Relaxed structures: Fd-3m YIr2(110) on Im-3m W(110)

1 cell of YIr2(110) on 6 of W(110), with [1-10] along [1-1-1]; the film is strained by +3.0% and +3.0% in the plane and −2.4% along its normal. The learned potential PET-MAD placed the film on the substrate, for up to three pairs of terminations. DFT then relaxed up to 6 Å on each side of the interface, with the rest of the substrate held and the rest of the film rigid, and the same atoms of each slab alone.

The interface (20 Ir, 36 W and 10 Y atoms), relaxed in r2SCAN+rVV10:
66
Lattice="-5.4713 0 0 0 -7.7376 0 0 0 38.4" pbc="T T F"
W -4.559 -6.445 7.078
W -1.823 -6.445 7.078
W -5.47 -3.866 7.078
W -2.735 -3.866 7.078
W -3.647 -1.287 7.078
W -0.911 -1.287 7.078
W -5.47 -7.736 9.229
W -2.734 -7.736 9.229
W -3.646 -5.157 9.229
W -0.911 -5.157 9.229
W -4.558 -2.578 9.229
W -1.823 -2.578 9.229
W -4.559 -6.448 11.457
W -1.824 -6.448 11.457
W -2.736 -3.869 11.457
W 0 -3.869 11.457
W -3.647 -1.29 11.457
W -0.912 -1.29 11.457
W -3.649 -5.161 13.686
W -0.915 -5.162 13.691
W -4.556 -2.576 13.691
W -1.822 -2.577 13.686
W -2.736 0 13.691
W 0 0 13.696
W -4.545 -6.454 15.946
W -1.826 -6.445 15.917
W 0 -3.869 15.879
W -3.645 -1.292 15.917
W -0.925 -1.284 15.945
W -2.736 -3.869 15.954
W -0.827 -5.119 18.074
W -4.644 -2.618 18.073
W -3.616 -5.118 18.193
W -1.853 -2.62 18.192
W -5.47 0 18.153
W -2.734 0 18.201
Ir -1.66 -6.203 20.055
Ir -3.803 -1.538 20.052
Ir -5.467 -3.873 20.459
Y -4.258 -6.579 21.03
Ir -2.731 -3.869 20.964
Y -1.203 -1.163 21.029
Ir -1.348 -5.677 22.474
Ir -4.104 -2.054 22.474
Ir -2.73 -7.737 23.702
Y -4.097 -4.803 23.697
Y -1.363 -2.934 23.701
Ir -5.467 0 23.673
Ir -1.364 -5.802 25.002
Ir -4.1 -1.931 25.002
Y -4.101 -6.786 26.298
Ir -5.465 -3.866 26.298
Ir -2.739 -3.874 26.297
Y -1.366 -0.952 26.298
Ir -1.361 -5.824 27.645
Ir -4.099 -1.912 27.646
Y -4.095 -4.794 28.792
Y -1.36 -2.942 28.791
Ir -5.466 0.001 28.898
Ir -2.728 0 28.897
Ir -1.36 -5.884 30.314
Ir -4.097 -1.849 30.315
Ir -5.459 -3.871 31.18
Ir -2.726 -3.864 31.18
Y -4.09 -6.624 31.358
Y -1.354 -1.104 31.357

The strained slab of Fd-3m YIr2(110) alone (20 Ir and 10 Y atoms), relaxed in r2SCAN+rVV10:
30
Lattice="-5.4713 0 0 0 -7.7376 0 0 0 25.6" pbc="T T F"
Ir -1.351 -5.859 7.102
Ir -4.087 -1.876 7.103
Y -4.092 -6.684 8.017
Y -1.357 -1.055 8.018
Ir -5.46 -3.868 8.335
Ir -2.721 -3.866 8.334
Ir -1.358 -5.854 9.586
Ir -4.093 -1.882 9.585
Y -4.095 -4.826 10.801
Y -1.359 -2.913 10.804
Ir -5.463 -0.003 10.837
Ir -2.725 0 10.837
Ir -1.359 -5.802 12.16
Ir -4.095 -1.931 12.16
Y -4.096 -6.786 13.456
Ir -5.46 -3.865 13.456
Ir -2.734 -3.873 13.455
Y -1.361 -0.951 13.456
Ir -1.356 -5.824 14.803
Ir -4.093 -1.911 14.804
Y -1.354 -2.942 15.949
Y -4.09 -4.793 15.951
Ir -5.461 -7.736 16.056
Ir -2.723 0 16.056
Ir -1.355 -5.883 17.472
Ir -4.092 -1.849 17.474
Ir -5.454 -3.87 18.339
Ir -2.721 -3.864 18.339
Y -4.085 -6.624 18.516
Y -1.349 -1.104 18.515

The interface (20 Ir, 36 W and 10 Y atoms), relaxed in r2SCAN+rVV10:
66
Lattice="-5.4713 0 0 0 -7.7376 0 0 0 38.4" pbc="T T F"
W -4.559 -6.445 6.608
W -1.823 -6.445 6.608
W -5.47 -3.866 6.608
W -2.735 -3.866 6.608
W -3.647 -1.287 6.608
W -0.911 -1.287 6.608
W -5.47 -7.736 8.759
W -2.734 -7.736 8.759
W -3.646 -5.157 8.759
W -0.911 -5.157 8.759
W -4.558 -2.578 8.759
W -1.823 -2.578 8.759
W -4.559 -6.448 10.987
W -1.824 -6.448 10.987
W -2.736 -3.869 10.987
W 0 -3.869 10.987
W -3.647 -1.29 10.987
W -0.912 -1.29 10.987
W -3.648 -5.166 13.219
W -0.918 -5.162 13.216
W -4.559 -2.583 13.223
W -1.829 -2.575 13.22
W -2.745 0 13.214
W -0.01 -0.003 13.229
W -4.595 -6.48 15.449
W -2.724 -3.868 15.432
W -0.005 -3.863 15.437
W -0.916 -1.267 15.447
W -1.832 -6.46 15.504
W -3.658 -1.279 15.476
W -3.756 -5.189 17.555
W -4.554 -2.558 17.621
W -1.774 -2.542 17.617
W -2.751 -7.697 17.71
W -0.915 -5.199 17.706
W -0.028 -0.037 17.919
Ir -2.764 -4.012 19.462
Ir -4.199 -6.405 19.911
Ir -1.551 -6.451 20.001
Y -0.093 -3.524 20.385
Y -2.927 -1.355 20.382
Ir -0.175 -0.476 21.449
Ir -2.839 -4.723 21.803
Y -2.908 -7.348 22.939
Y -0.154 -5.527 22.878
Ir -4.25 -2.482 22.86
Ir -1.515 -2.492 22.858
Ir -0.17 -0.57 24.125
Ir -2.903 -4.324 24.236
Ir -4.263 -6.368 25.456
Ir -1.537 -6.376 25.454
Y -0.164 -3.454 25.456
Y -2.899 -1.551 25.456
Ir -2.894 -4.426 26.734
Ir -0.162 -0.569 26.804
Y -2.899 -7.349 28.013
Y -0.164 -5.424 28.016
Ir -4.299 -2.519 28.076
Ir -1.492 -2.518 28.081
Ir -2.903 -4.387 29.292
Ir -0.157 -0.628 29.52
Ir -4.236 -6.387 30.432
Ir -1.543 -6.386 30.432
Y -2.888 -1.546 30.634
Y -0.157 -3.737 30.824
Ir -2.861 -4.367 31.786

The strained slab of Fd-3m YIr2(110) alone (20 Ir and 10 Y atoms), relaxed in r2SCAN+rVV10:
30
Lattice="-5.4713 0 0 0 -7.7376 0 0 0 25.92" pbc="T T F"
Ir -2.957 -4.315 6.674
Y -0.224 -3.76 7.605
Y -2.959 -1.598 7.813
Ir -4.314 -6.388 7.972
Ir -1.607 -6.388 7.972
Ir -0.225 -0.614 8.99
Ir -2.96 -4.471 9.174
Y -2.964 -7.35 10.384
Y -0.228 -5.448 10.394
Ir -4.349 -2.537 10.351
Ir -1.575 -2.534 10.352
Ir -0.226 -0.575 11.629
Ir -2.965 -4.442 11.687
Ir -4.328 -6.392 12.96
Ir -1.602 -6.4 12.959
Y -0.229 -3.478 12.96
Y -2.964 -1.575 12.96
Ir -2.959 -4.45 14.238
Ir -0.226 -0.593 14.308
Y -2.964 -7.373 15.517
Y -0.229 -5.448 15.52
Ir -4.364 -2.543 15.58
Ir -1.556 -2.542 15.585
Ir -2.968 -4.411 16.797
Ir -0.222 -0.652 17.024
Ir -4.301 -6.41 17.936
Ir -1.608 -6.41 17.936
Y -2.953 -1.57 18.138
Y -0.221 -3.761 18.328
Ir -2.926 -4.391 19.29

The interface (20 Ir, 36 W and 10 Y atoms), relaxed in r2SCAN+rVV10:
66
Lattice="-5.4713 0 0 0 -7.7376 0 0 0 38.4" pbc="T T F"
W -4.559 -6.445 6.765
W -1.823 -6.445 6.765
W -5.47 -3.866 6.765
W -2.735 -3.866 6.765
W -3.647 -1.287 6.765
W -0.911 -1.287 6.765
W -5.47 -7.736 8.916
W -2.734 -7.736 8.916
W -3.646 -5.157 8.916
W -0.911 -5.157 8.916
W -4.558 -2.578 8.916
W -1.823 -2.578 8.916
W -4.559 -6.448 11.144
W -1.824 -6.448 11.144
W -2.736 -3.869 11.144
W 0 -3.869 11.144
W -3.647 -1.29 11.144
W -0.912 -1.29 11.144
W -2.743 -7.732 13.383
W -0.007 -7.733 13.372
W -3.641 -5.163 13.372
W -0.905 -5.165 13.384
W -4.56 -2.579 13.377
W -1.824 -2.58 13.373
W -5.458 -3.881 15.591
W -2.715 -3.887 15.595
W -3.662 -1.279 15.591
W -0.934 -1.273 15.595
W -4.56 -6.449 15.666
W -1.824 -6.449 15.658
W -4.561 -2.58 17.701
W -1.825 -2.58 17.722
W -0.036 -7.707 17.823
W -3.614 -5.191 17.823
W -0.851 -5.082 17.948
W -2.799 -0.078 17.947
Ir -4.564 -6.449 19.987
Ir -1.829 -6.449 19.969
Y -3.141 -3.613 20.338
Y -0.517 -1.55 20.337
Ir -0.425 -4.598 21.36
Ir -3.232 -0.565 21.359
Y -0.458 -7.348 22.748
Y -3.2 -5.556 22.749
Ir -4.565 -2.581 22.713
Ir -1.829 -2.582 22.726
Ir -0.468 -4.55 23.937
Ir -3.188 -0.612 23.936
Ir -4.572 -6.458 25.28
Ir -1.827 -6.45 25.282
Y -3.199 -3.535 25.282
Y -0.463 -1.633 25.282
Ir -0.462 -4.517 26.577
Ir -3.198 -0.646 26.577
Y -0.463 -7.412 27.931
Y -3.199 -5.499 27.93
Ir -4.558 -2.584 27.928
Ir -1.834 -2.589 27.928
Ir -0.462 -4.463 29.18
Ir -3.197 -0.695 29.179
Ir -4.562 -6.456 30.441
Ir -1.815 -6.451 30.434
Y -3.192 -3.653 30.721
Y -0.456 -1.52 30.719
Ir -0.442 -4.434 31.656
Ir -3.18 -0.724 31.657

The strained slab of Fd-3m YIr2(110) alone (20 Ir and 10 Y atoms), relaxed in r2SCAN+rVV10:
30
Lattice="-5.4713 0 0 0 -7.7376 0 0 0 25.6" pbc="T T F"
Y -3.203 -3.693 7.118
Y -0.467 -1.478 7.117
Ir -4.571 -6.453 7.23
Ir -1.835 -6.455 7.23
Ir -0.468 -4.467 8.18
Ir -3.204 -0.703 8.179
Ir -4.573 -2.584 9.544
Ir -1.837 -2.586 9.544
Y -0.47 -7.362 9.637
Y -3.205 -5.549 9.639
Ir -0.469 -4.53 10.794
Ir -3.204 -0.639 10.794
Ir -4.58 -6.461 12.14
Ir -1.835 -6.453 12.141
Y -3.207 -3.538 12.141
Y -0.471 -1.636 12.141
Ir -0.469 -4.52 13.437
Ir -3.205 -0.649 13.437
Y -0.471 -7.415 14.791
Y -3.207 -5.502 14.79
Ir -4.565 -2.587 14.788
Ir -1.841 -2.592 14.788
Ir -0.47 -4.466 16.039
Ir -3.204 -0.698 16.039
Ir -4.57 -6.459 17.3
Ir -1.823 -6.454 17.294
Y -3.2 -3.656 17.581
Y -0.464 -1.523 17.578
Ir -0.45 -4.437 18.516
Ir -3.188 -0.727 18.517
